Relaxed structures: I-42d CuAlS2(101) on Fm-3m NaI(100)

5 cells of CuAlS2(101) on 8 of NaI(100), with [1-3-1] along [01-3]; the film is strained by +4.2% and +1.3% in the plane and −2.7% along its normal. The learned potential PET-MAD placed the film on the substrate, for up to three pairs of terminations. DFT then relaxed up to 6 Å on each side of the interface, with the rest of the substrate held and the rest of the film rigid, and the same atoms of each slab alone.

The interface (40 Al, 40 Cu, 48 I, 48 Na and 80 S atoms), relaxed in r2SCAN+rVV10:
256
Lattice="4.512 9.0239 0 -13.5359 9.0239 0 0 0 50.4" pbc="T T F"
I -4.506 4.511 7.157
I 0.006 4.511 7.157
I -13.53 9.023 7.157
I -9.018 9.023 7.157
I -4.506 9.023 7.157
I 0.006 9.023 7.157
I -9.018 13.535 7.157
I -4.506 13.535 7.157
Na -2.249 2.256 7.33
Na -6.761 6.768 7.33
Na -2.249 6.768 7.33
Na 2.263 6.768 7.33
Na -11.273 11.28 7.33
Na -6.761 11.28 7.33
Na -2.249 11.28 7.33
Na -6.761 15.792 7.33
I -2.253 2.257 10.432
Na -4.5 4.517 10.366
Na 0.012 4.517 10.366
I -6.765 6.769 10.432
I -2.253 6.769 10.432
I 2.259 6.769 10.432
Na -13.524 9.028 10.366
Na -9.012 9.028 10.366
Na -4.5 9.028 10.366
Na 0.012 9.028 10.366
I -11.277 11.281 10.432
I -6.765 11.281 10.432
I -2.253 11.281 10.432
Na -9.012 13.54 10.366
Na -4.5 13.54 10.366
I -6.765 15.793 10.432
I 0 0 13.589
Na -2.256 2.256 13.589
I -4.512 4.512 13.589
I 0 4.512 13.589
Na -6.768 6.768 13.589
Na -2.256 6.768 13.589
Na 2.256 6.768 13.589
I -9.024 9.024 13.589
I -4.512 9.024 13.589
I 0 9.024 13.589
Na -11.28 11.28 13.589
Na -6.768 11.28 13.589
Na -2.256 11.28 13.589
I -9.024 13.536 13.589
I -4.512 13.536 13.589
Na -6.768 15.792 13.589
Na 0 0 16.78
I -2.256 2.256 16.78
Na -4.512 4.512 16.78
Na 0 4.512 16.78
I -6.768 6.768 16.78
I -2.256 6.768 16.78
I 2.256 6.768 16.78
Na -9.024 9.024 16.78
Na -4.512 9.024 16.78
Na 0 9.024 16.78
I -11.28 11.28 16.78
I -6.768 11.28 16.78
I -2.256 11.28 16.78
Na -9.024 13.536 16.78
Na -4.512 13.536 16.78
I -6.768 15.792 16.78
Na -2.268 2.19 19.839
I -0.062 4.484 19.834
Na 2.248 6.741 19.783
I -0.116 9.02 19.897
Na -11.281 11.277 19.938
I -8.978 17.994 19.854
Na -2.261 6.728 20.005
Na -6.756 6.801 20.049
Na -6.755 11.282 20.046
Na -2.246 11.318 19.997
I -8.949 13.504 19.959
I -4.536 4.55 20.062
I -8.966 9.03 20.101
I -4.492 13.541 20.102
Na -6.741 15.81 20.121
I -4.487 9.057 20.156
I 2.101 6.699 22.708
I -2.216 2.024 22.819
Na -0.032 4.348 22.966
I -11.39 11.32 22.999
Na -9.073 17.917 23.017
Na 0.037 8.962 23.057
Na -9.165 13.649 23.146
Na -4.479 13.703 23.329
Na -4.253 4.358 23.381
I -2.085 6.583 23.449
I -6.611 6.944 23.406
Na -4.373 9.084 23.422
I -2.135 11.384 23.354
I -6.819 15.856 23.388
Na -9.15 9.194 23.51
I -6.713 11.486 23.73
Cu -1.637 5.431 25.94
Cu -7.461 6.902 25.938
S -2.514 3.45 26.001
S 2.964 6.892 26.011
S -3.427 8.851 26.045
S -9.635 10.552 26.04
Cu -2.309 10.708 25.968
Cu -8.074 12.105 25.964
S -4.284 14.2 26.048
Cu 3.963 8.69 26.479
Cu -11.247 11.6 27.136
Cu -5.942 15.221 27.13
Cu -4.062 4.478 27.202
Cu 1.412 8.017 27.175
Cu -5.047 9.866 27.173
S 0.324 1.405 27.338
S -0.571 6.791 27.304
S -6.885 8.512 27.315
S -1.46 12.191 27.338
S -7.776 13.87 27.268
Al -1.693 2.468 27.805
Al -2.564 7.851 27.817
Al -8.866 9.566 27.842
Al -3.462 13.225 27.836
Al -9.742 14.958 27.823
S -10.44 8.002 28.424
S 1.313 9.862 28.416
S -11.329 13.414 28.42
S -4.102 6.274 28.467
S -5.003 11.647 28.469
Al 0.226 5.416 28.962
Al -6.109 7.207 29.007
Al -12.408 9.009 28.982
Al -0.683 10.825 28.989
Al -6.999 12.599 28.996
S -1.26 3.818 29.576
S -7.591 5.599 29.588
S -2.164 9.221 29.581
S -8.487 10.99 29.581
S -9.371 16.398 29.564
Cu -3.274 4.852 30.096
Cu -9.605 6.644 30.107
Cu 2.153 8.454 30.073
Cu -4.175 10.251 30.116
Cu -10.494 12.051 30.101
S -4.777 3.196 30.728
S 0.64 6.803 30.712
S -5.689 8.61 30.736
S -12.008 10.403 30.725
S -6.598 14.012 30.725
Cu -0.425 2.486 31.293
Cu -1.328 7.9 31.293
Cu -7.644 9.705 31.293
Cu -2.23 13.315 31.293
Cu -8.547 15.119 31.293
S -2.907 6.303 31.893
S -9.223 8.108 31.893
S 2.508 9.913 31.893
S -3.809 11.718 31.893
S -10.126 13.523 31.893
Al 1.458 5.562 32.448
Al -4.858 7.367 32.448
Al -11.175 9.172 32.448
Al 0.556 10.976 32.448
Al -5.761 12.781 32.448
S -0.101 4.005 33.019
S -6.418 5.809 33.019
S -1.004 9.419 33.019
S -7.32 11.224 33.019
S -8.223 16.638 33.019
Al -2.078 5.021 33.572
Al -8.394 6.826 33.572
Al 3.337 8.631 33.572
Al -2.98 10.436 33.572
Al -9.297 12.241 33.572
S -3.607 3.425 34.135
S 1.807 7.035 34.135
S -4.51 8.84 34.135
S -10.826 10.645 34.135
S -5.412 14.254 34.135
Cu 0.705 2.65 34.725
Cu -5.612 4.454 34.725
Cu -0.198 8.064 34.725
Cu -6.514 9.869 34.725
Cu -7.417 15.283 34.725
S -0.841 1.021 35.311
S -1.744 6.435 35.311
S -8.06 8.24 35.311
S -2.646 11.85 35.311
S -8.963 13.654 35.311
Cu -2.81 2.119 35.878
Cu 2.604 5.729 35.878
Cu -3.713 7.533 35.878
Cu -10.03 9.338 35.878
Cu -4.615 12.948 35.878
S 1.025 4.132 36.478
S -5.292 5.936 36.478
S -11.608 7.741 36.478
S 0.123 9.546 36.478
S -6.194 11.351 36.478
Al -0.927 5.195 37.033
Al -7.243 7 37.033
Al -1.829 10.61 37.033
Al -8.146 12.414 37.033
Al -9.048 17.829 37.033
S -2.486 3.637 37.604
S 2.928 7.247 37.604
S -3.389 9.052 37.604
S -9.705 10.857 37.604
S -4.291 14.466 37.604
Al -4.463 4.654 38.157
Al 0.952 8.264 38.157
Al -5.365 10.069 38.157
Al -11.682 11.873 38.157
Al -6.267 15.483 38.157
S 0.336 1.258 38.715
S -0.566 6.672 38.715
S -6.883 8.477 38.715
S -1.469 12.086 38.715
S -7.785 13.891 38.715
Cu -1.642 2.273 39.4
Cu -2.545 7.688 39.4
Cu -8.861 9.492 39.4
Cu -3.447 13.102 39.4
Cu -9.764 14.907 39.4
S -4.118 6.07 39.886
S -10.435 7.874 39.886
S 1.296 9.679 39.886
S -5.02 11.484 39.886
S -11.337 13.289 39.886
Cu 0.278 5.471 40.502
Cu -6.039 7.276 40.502
Cu -12.355 9.081 40.502
Cu -0.624 10.885 40.502
Cu -6.941 12.69 40.502
S -1.327 3.87 41.023
S -7.644 5.675 41.023
S -2.23 9.285 41.023
S -8.546 11.089 41.023
S -9.449 16.504 41.023
Al -3.349 4.849 41.677
Al -9.666 6.654 41.677
Al 2.065 8.459 41.677
Al -4.252 10.264 41.677
Al -10.569 12.069 41.677
Al -0.618 2.064 42.113
Al -1.521 7.479 42.113
Al -7.838 9.283 42.113
Al -2.423 12.893 42.113
Al -8.74 14.698 42.113
S -4.821 3.271 42.301
S 0.593 6.881 42.301
S -5.723 8.686 42.301
S -12.04 10.491 42.301
S -6.626 14.1 42.301
S -2.915 6.306 43.272
S -9.231 8.111 43.272
S 2.5 9.915 43.272
S -3.817 11.72 43.272
S -10.134 13.525 43.272

The strained slab of I-42d CuAlS2(101) alone (40 Al, 40 Cu and 80 S atoms), relaxed in r2SCAN+rVV10:
160
Lattice="4.512 9.0239 0 -13.5359 9.0239 0 0 0 30.72" pbc="T T F"
S -2.464 3.308 6.681
S 2.951 6.917 6.681
S -3.366 8.722 6.681
S -9.683 10.527 6.681
S -4.268 14.136 6.681
Cu -1.438 5.087 7.204
Cu -7.754 6.892 7.203
Cu 3.977 8.697 7.203
Cu -2.34 10.501 7.204
Cu -8.656 12.306 7.203
Cu -3.954 4.436 7.903
Cu 1.46 8.045 7.903
Cu -4.857 9.85 7.902
Cu -11.174 11.655 7.903
Cu -5.759 15.264 7.903
S 0.367 1.388 8.114
S -0.536 6.803 8.114
S -6.853 8.607 8.114
S -1.438 12.217 8.114
S -7.755 14.022 8.114
Al -1.669 2.414 8.547
Al -2.572 7.828 8.547
Al -8.888 9.633 8.547
Al -3.474 13.243 8.547
Al -9.791 15.048 8.547
S 2.213 4.429 9.203
S -4.104 6.234 9.203
S -10.42 8.038 9.203
S 1.311 9.843 9.203
S -5.006 11.648 9.203
Al 0.218 5.401 9.762
Al -6.099 7.206 9.762
Al -12.416 9.01 9.762
Al -0.685 10.815 9.762
Al -7.001 12.62 9.762
S -1.269 3.783 10.342
S -7.586 5.588 10.341
S -2.171 9.198 10.342
S -8.488 11.003 10.342
S -9.39 16.417 10.342
Cu -3.271 4.843 10.863
Cu -9.588 6.648 10.863
Cu 2.143 8.452 10.863
Cu -4.173 10.257 10.863
Cu -10.49 12.062 10.863
S -4.781 3.191 11.498
S 0.634 6.8 11.498
S -5.683 8.605 11.498
S -12 10.41 11.498
S -6.585 14.019 11.498
Cu -0.425 2.485 12.059
Cu -1.327 7.9 12.059
Cu -7.644 9.704 12.059
Cu -2.229 13.314 12.059
Cu -8.546 15.119 12.059
S -2.906 6.303 12.659
S -9.223 8.108 12.659
S 2.508 9.912 12.659
S -3.808 11.717 12.659
S -10.125 13.522 12.659
Al 1.459 5.561 13.213
Al -4.858 7.366 13.213
Al -11.174 9.171 13.213
Al 0.557 10.976 13.213
Al -5.76 12.781 13.213
S -0.101 4.004 13.784
S -6.417 5.809 13.784
S -1.003 9.418 13.784
S -7.32 11.223 13.784
S -8.222 16.637 13.784
Al -2.077 5.021 14.337
Al -8.394 6.825 14.337
Al 3.337 8.63 14.337
Al -2.979 10.435 14.337
Al -9.296 12.24 14.337
S -3.607 3.425 14.901
S 1.808 7.034 14.901
S -4.509 8.839 14.901
S -10.826 10.644 14.901
S -5.411 14.254 14.901
Cu 0.705 2.649 15.491
Cu -5.611 4.454 15.491
Cu -0.197 8.063 15.491
Cu -6.514 9.868 15.491
Cu -7.416 15.283 15.491
S -0.84 1.02 16.076
S -1.743 6.435 16.076
S -8.06 8.239 16.076
S -2.645 11.849 16.076
S -8.962 13.654 16.076
Cu -2.81 2.118 16.644
Cu 2.605 5.728 16.644
Cu -3.712 7.533 16.644
Cu -10.029 9.337 16.644
Cu -4.614 12.947 16.644
S 1.026 4.131 17.244
S -5.291 5.936 17.244
S -11.608 7.741 17.244
S 0.123 9.546 17.244
S -6.194 11.35 17.244
Al -0.926 5.195 17.798
Al -7.243 6.999 17.798
Al -1.828 10.609 17.798
Al -8.145 12.414 17.798
Al -9.047 17.828 17.798
S -2.486 3.637 18.37
S 2.929 7.246 18.37
S -3.388 9.051 18.37
S -9.705 10.856 18.37
S -4.29 14.466 18.37
Al -4.462 4.654 18.922
Al 0.952 8.263 18.922
Al -5.364 10.068 18.922
Al -11.681 11.873 18.922
Al -6.267 15.482 18.922
S 0.337 1.257 19.48
S -0.566 6.671 19.48
S -6.882 8.476 19.48
S -1.468 12.086 19.48
S -7.785 13.891 19.48
Cu -1.641 2.273 20.165
Cu -2.544 7.687 20.165
Cu -8.861 9.492 20.165
Cu -3.446 13.101 20.165
Cu -9.763 14.906 20.165
S -4.117 6.069 20.651
S -10.434 7.874 20.651
S 1.297 9.679 20.651
S -5.02 11.483 20.651
S -11.336 13.288 20.651
Cu 0.279 5.47 21.267
Cu -6.038 7.275 21.267
Cu -12.355 9.08 21.267
Cu -0.623 10.885 21.267
Cu -6.94 12.69 21.267
S -1.327 3.87 21.789
S -7.643 5.675 21.789
S -2.229 9.284 21.789
S -8.546 11.089 21.789
S -9.448 16.503 21.789
Al -3.349 4.849 22.443
Al -9.665 6.654 22.443
Al 2.066 8.459 22.443
Al -4.251 10.263 22.443
Al -10.568 12.068 22.443
Al -0.618 2.063 22.879
Al -1.52 7.478 22.879
Al -7.837 9.283 22.879
Al -2.422 12.892 22.879
Al -8.739 14.697 22.879
S -4.82 3.271 23.067
S 0.594 6.88 23.067
S -5.723 8.685 23.067
S -12.039 10.49 23.067
S -6.625 14.1 23.067
S -2.914 6.305 24.037
S -9.231 8.11 24.037
S 2.5 9.915 24.037
S -3.816 11.72 24.037
S -10.133 13.524 24.037

The interface (40 Al, 40 Cu, 48 I, 48 Na and 80 S atoms), relaxed in r2SCAN+rVV10:
256
Lattice="4.512 9.0239 0 -13.5359 9.0239 0 0 0 50.4" pbc="T T F"
I -4.506 4.511 7.045
I 0.006 4.511 7.045
I -13.53 9.023 7.045
I -9.018 9.023 7.045
I -4.506 9.023 7.045
I 0.006 9.023 7.045
I -9.018 13.535 7.045
I -4.506 13.535 7.045
Na -2.249 2.256 7.218
Na -6.761 6.768 7.218
Na -2.249 6.768 7.218
Na 2.263 6.768 7.218
Na -11.273 11.28 7.218
Na -6.761 11.28 7.218
Na -2.249 11.28 7.218
Na -6.761 15.792 7.218
I -2.253 2.257 10.32
Na -4.5 4.517 10.255
Na 0.012 4.517 10.255
I -6.765 6.769 10.32
I -2.253 6.769 10.32
I 2.259 6.769 10.32
Na -13.524 9.028 10.255
Na -9.012 9.028 10.255
Na -4.5 9.028 10.255
Na 0.012 9.028 10.255
I -11.277 11.281 10.32
I -6.765 11.281 10.32
I -2.253 11.281 10.32
Na -9.012 13.54 10.255
Na -4.5 13.54 10.255
I -6.765 15.793 10.32
I 0 0 13.477
Na -2.256 2.256 13.477
I -4.512 4.512 13.477
I 0 4.512 13.477
Na -6.768 6.768 13.477
Na -2.256 6.768 13.477
Na 2.256 6.768 13.477
I -9.024 9.024 13.477
I -4.512 9.024 13.477
I 0 9.024 13.477
Na -11.28 11.28 13.477
Na -6.768 11.28 13.477
Na -2.256 11.28 13.477
I -9.024 13.536 13.477
I -4.512 13.536 13.477
Na -6.768 15.792 13.477
Na 0 0 16.668
I -2.256 2.256 16.668
Na -4.512 4.512 16.668
Na 0 4.512 16.668
I -6.768 6.768 16.668
I -2.256 6.768 16.668
I 2.256 6.768 16.668
Na -9.024 9.024 16.668
Na -4.512 9.024 16.668
Na 0 9.024 16.668
I -11.28 11.28 16.668
I -6.768 11.28 16.668
I -2.256 11.28 16.668
Na -9.024 13.536 16.668
Na -4.512 13.536 16.668
I -6.768 15.792 16.668
I 4.454 9.009 19.719
Na -11.247 11.195 19.747
I -0.011 4.489 19.779
Na -6.788 6.763 19.78
Na 2.223 6.753 19.814
Na -6.779 11.264 19.786
I -8.988 13.491 19.805
Na -6.742 15.842 19.756
Na -2.283 2.26 19.883
I -4.559 4.565 19.939
Na -2.245 6.78 19.932
I -8.923 8.992 19.872
I -0.038 9.054 19.855
Na -2.26 11.27 20.024
I -4.504 13.51 20.059
I -4.589 9.034 20.153
I -6.898 15.839 22.75
Na 4.439 9.002 22.815
I -11.251 11.119 22.752
Na 0.049 4.4 22.904
I 2.156 6.765 22.915
Na -9.348 13.689 22.912
I -2.192 2.204 23.037
I -2.162 6.744 23.071
Na 0.031 9.027 23.138
Na -4.321 4.423 23.175
I -2.21 11.389 23.241
Na -4.559 13.644 23.396
Na -4.234 9.018 23.473
I -7.234 11.91 24.057
I -6.801 6.899 24.22
Na -9.562 8.87 24.305
S -4.149 4.826 25.956
S 1.189 8.496 26.047
S -4.933 10.136 26.003
S -11.402 12.099 26.118
S -5.937 15.645 26.11
Al -6.833 11.116 26.544
Al -6.049 5.77 26.57
S -9.514 15.158 26.927
S -1.421 2.538 26.985
S -2.311 7.905 27.016
S -8.576 9.733 26.988
S -3.178 13.313 26.972
Al 0.436 3.672 27.325
Al -0.505 9.134 27.25
Al -7.645 16.271 27.302
Al -3.328 3.602 27.599
Al 2.135 7.199 27.579
Al -10.45 10.811 27.632
Al -4.222 8.915 27.683
Al -5.044 14.329 27.655
S -5.794 7.327 28.208
S -12.088 9.266 28.247
S -6.644 12.735 28.151
S 0.534 5.676 28.28
S -0.413 11.092 28.275
Cu -0.583 1.291 28.73
Cu -7.782 8.406 28.734
Cu -8.612 13.885 28.659
Cu -1.5 6.673 28.774
Cu -2.465 12.074 28.774
S -2.963 4.971 29.39
S -9.267 6.736 29.415
S 2.479 8.582 29.377
S -3.883 10.356 29.414
S -10.119 12.197 29.41
Cu 1.392 4.256 29.884
Cu -4.944 6.062 29.945
Cu -11.267 7.856 29.876
Cu 0.466 9.687 29.874
Cu -5.857 11.48 29.941
S -7.408 9.852 30.537
S -8.321 15.279 30.54
S -0.188 2.676 30.568
S -6.506 4.457 30.562
S -1.089 8.091 30.576
Al -2.149 3.744 31.103
Al 3.276 7.344 31.105
Al -3.047 9.149 31.12
Al -9.323 10.934 31.119
Al -3.922 14.545 31.129
S 1.738 5.77 31.686
S -4.579 7.575 31.686
S -10.896 9.38 31.686
S 0.835 11.185 31.686
S -5.482 12.989 31.686
Al 0.663 1.373 32.239
Al -0.239 6.787 32.239
Al -6.556 8.592 32.239
Al -1.141 12.201 32.239
Al -7.458 14.006 32.239
S -1.769 5.191 32.802
S -8.085 6.996 32.802
S 3.646 8.801 32.802
S -2.671 10.606 32.802
S -8.988 12.41 32.802
Cu -3.773 6.22 33.392
Cu -10.09 8.025 33.392
Cu 1.641 9.83 33.392
Cu -4.676 11.634 33.392
Cu -10.992 13.439 33.392
S 0.998 2.787 33.978
S -5.319 4.591 33.978
S 0.095 8.201 33.978
S -6.222 10.006 33.978
S -7.124 15.42 33.978
Cu -0.972 3.885 34.545
Cu -7.289 5.689 34.545
Cu -1.874 9.299 34.545
Cu -8.191 11.104 34.545
Cu -9.093 16.518 34.545
S -2.551 2.288 35.145
S 2.864 5.897 35.145
S -3.453 7.702 35.145
S -9.77 9.507 35.145
S -4.356 13.117 35.145
Al -4.502 3.351 35.7
Al 0.912 6.961 35.7
Al -5.405 8.766 35.7
Al -11.722 10.57 35.7
Al -6.307 14.18 35.7
S -0.648 5.403 36.271
S -6.964 7.208 36.271
S -13.281 9.013 36.271
S -1.55 10.818 36.271
S -7.867 12.623 36.271
Al -2.624 6.42 36.824
Al -8.941 8.225 36.824
Al 2.79 10.03 36.824
Al -3.526 11.835 36.824
Al -9.843 13.639 36.824
S -4.154 4.824 37.387
S 1.261 8.434 37.387
S -5.056 10.239 37.387
S -11.373 12.043 37.387
S -5.959 15.653 37.387
Cu 0.158 4.048 37.978
Cu -6.158 5.853 37.978
Cu -0.744 9.463 37.978
Cu -7.061 11.268 37.978
Cu -7.963 16.682 37.978
S -1.388 2.42 38.563
S -2.29 7.834 38.563
S -8.607 9.639 38.563
S -3.192 13.248 38.563
S -9.509 15.053 38.563
Cu -3.327 3.542 39.166
Cu 2.087 7.151 39.166
Cu -4.229 8.956 39.166
Cu -10.546 10.761 39.166
Cu -5.132 14.37 39.166
S 0.506 5.543 39.699
S -5.811 7.347 39.699
S -12.128 9.152 39.699
S -0.397 10.957 39.699
S -6.714 12.762 39.699
Al -0.521 1.201 40.277
Al -1.423 6.615 40.277
Al -7.74 8.42 40.277
Al -2.325 12.029 40.277
Al -8.642 13.834 40.277
S -3.024 5.105 40.855
S -9.341 6.91 40.855
S 2.39 8.714 40.855
S -3.926 10.519 40.855
S -10.243 12.324 40.855
Al 1.333 4.365 41.499
Al -4.983 6.17 41.499
Al -11.3 7.975 41.499
Al 0.431 9.779 41.499
Al -5.886 11.584 41.499
S -0.288 2.764 41.928
S -6.605 4.569 41.928
S -1.19 8.178 41.928
S -7.507 9.983 41.928
S -8.409 15.398 41.928
Cu -2.567 3.338 42.147
Cu 2.847 6.948 42.147
Cu -3.47 8.753 42.147
Cu -9.787 10.557 42.147
Cu -4.372 14.167 42.147
Cu 0.218 6.815 42.788
Cu -6.098 8.62 42.788
Cu -12.415 10.424 42.788
Cu -0.684 12.229 42.788
Cu -7.001 14.034 42.788
S 1.745 5.462 43.378
S -4.572 7.266 43.378
S -10.889 9.071 43.378
S 0.842 10.876 43.378
S -5.474 12.681 43.378

The strained slab of I-42d CuAlS2(101) alone (40 Al, 40 Cu and 80 S atoms), relaxed in r2SCAN+rVV10:
160
Lattice="4.512 9.0239 0 -13.5359 9.0239 0 0 0 30.72" pbc="T T F"
S -4.169 4.814 6.658
S 1.245 8.424 6.657
S -5.071 10.228 6.658
S -11.388 12.033 6.657
S -5.974 15.643 6.658
S -1.389 2.505 7.637
S -2.291 7.919 7.637
S -8.608 9.724 7.637
S -3.194 13.334 7.637
S -9.511 15.139 7.637
Al 0.456 3.696 7.815
Al -5.861 5.501 7.815
Al -0.446 9.111 7.815
Al -6.763 10.915 7.815
Al -7.666 16.33 7.816
Al -3.272 3.58 8.249
Al 2.142 7.19 8.248
Al -4.174 8.994 8.249
Al -10.491 10.799 8.248
Al -5.077 14.409 8.249
S 0.538 5.633 8.909
S -5.779 7.438 8.909
S -12.096 9.243 8.909
S -0.365 11.047 8.909
S -6.681 12.852 8.909
Cu -0.587 1.257 9.405
Cu -1.49 6.671 9.405
Cu -7.807 8.476 9.405
Cu -2.392 12.085 9.405
Cu -8.709 13.891 9.404
S -2.946 4.957 10.054
S -9.263 6.762 10.054
S 2.468 8.567 10.053
S -3.849 10.371 10.054
S -10.165 12.176 10.053
Cu 1.375 4.254 10.551
Cu -4.942 6.059 10.552
Cu -11.259 7.864 10.551
Cu 0.472 9.669 10.552
Cu -5.845 11.473 10.552
S -0.193 2.661 11.227
S -6.51 4.466 11.227
S -1.095 8.075 11.227
S -7.412 9.88 11.227
S -8.315 15.294 11.227
Al -2.139 3.728 11.774
Al 3.275 7.337 11.774
Al -3.041 9.142 11.774
Al -9.358 10.947 11.774
Al -3.944 14.556 11.774
S 1.732 5.766 12.348
S -4.584 7.571 12.348
S -10.901 9.375 12.348
S 0.83 11.18 12.348
S -5.487 12.985 12.348
Al 0.658 1.368 12.9
Al -0.244 6.783 12.9
Al -6.561 8.587 12.9
Al -1.146 12.197 12.9
Al -7.463 14.002 12.9
S -1.774 5.187 13.464
S -8.091 6.992 13.464
S 3.641 8.796 13.464
S -2.676 10.601 13.464
S -8.993 12.406 13.464
Cu -3.778 6.216 14.054
Cu -10.095 8.02 14.054
Cu 1.636 9.825 14.054
Cu -4.681 11.63 14.054
Cu -10.998 13.435 14.054
S 0.992 2.782 14.64
S -5.324 4.587 14.64
S 0.09 8.196 14.64
S -6.227 10.001 14.64
S -7.129 15.416 14.64
Cu -0.977 3.88 15.207
Cu -7.294 5.685 15.207
Cu -1.879 9.294 15.207
Cu -8.196 11.099 15.207
Cu -9.098 16.514 15.207
S -2.556 2.283 15.807
S 2.858 5.893 15.807
S -3.458 7.698 15.807
S -9.775 9.503 15.807
S -4.361 13.112 15.807
Al -4.507 3.347 16.361
Al 0.907 6.956 16.361
Al -5.41 8.761 16.361
Al -11.727 10.566 16.361
Al -6.312 14.176 16.361
S -0.653 5.399 16.933
S -6.97 7.204 16.933
S -13.286 9.008 16.933
S -1.555 10.813 16.933
S -7.872 12.618 16.933
Al -2.629 6.416 17.486
Al -8.946 8.22 17.486
Al 2.785 10.025 17.486
Al -3.532 11.83 17.486
Al -9.848 13.635 17.486
S -4.159 4.82 18.049
S 1.256 8.429 18.049
S -5.061 10.234 18.049
S -11.378 12.039 18.049
S -5.964 15.648 18.049
Cu 0.153 4.044 18.639
Cu -6.163 5.849 18.639
Cu -0.749 9.458 18.639
Cu -7.066 11.263 18.639
Cu -7.968 16.677 18.639
S -1.393 2.415 19.225
S -2.295 7.83 19.225
S -8.612 9.634 19.225
S -3.197 13.244 19.225
S -9.514 15.049 19.225
Cu -3.332 3.537 19.828
Cu 2.082 7.147 19.828
Cu -4.235 8.951 19.828
Cu -10.551 10.756 19.828
Cu -5.137 14.366 19.828
S 0.5 5.538 20.36
S -5.816 7.343 20.36
S -12.133 9.148 20.36
S -0.402 10.953 20.36
S -6.719 12.757 20.36
Al -0.526 1.196 20.938
Al -1.428 6.61 20.938
Al -7.745 8.415 20.938
Al -2.331 12.025 20.938
Al -8.647 13.83 20.938
S -3.029 5.1 21.517
S -9.346 6.905 21.517
S 2.385 8.71 21.517
S -3.931 10.515 21.517
S -10.248 12.319 21.517
Al 1.328 4.361 22.161
Al -4.989 6.165 22.161
Al -11.305 7.97 22.161
Al 0.426 9.775 22.161
Al -5.891 11.58 22.161
S -0.293 2.76 22.59
S -6.61 4.564 22.59
S -1.195 8.174 22.59
S -7.512 9.979 22.59
S -8.414 15.393 22.59
Cu -2.572 3.334 22.808
Cu 2.842 6.943 22.808
Cu -3.475 8.748 22.808
Cu -9.792 10.553 22.808
Cu -4.377 14.163 22.808
Cu 0.213 6.81 23.45
Cu -6.104 8.615 23.45
Cu -12.42 10.42 23.45
Cu -0.689 12.225 23.45
Cu -7.006 14.029 23.45
S 1.74 5.457 24.04
S -4.577 7.262 24.04
S -10.894 9.067 24.04
S 0.837 10.871 24.04
S -5.479 12.676 24.04
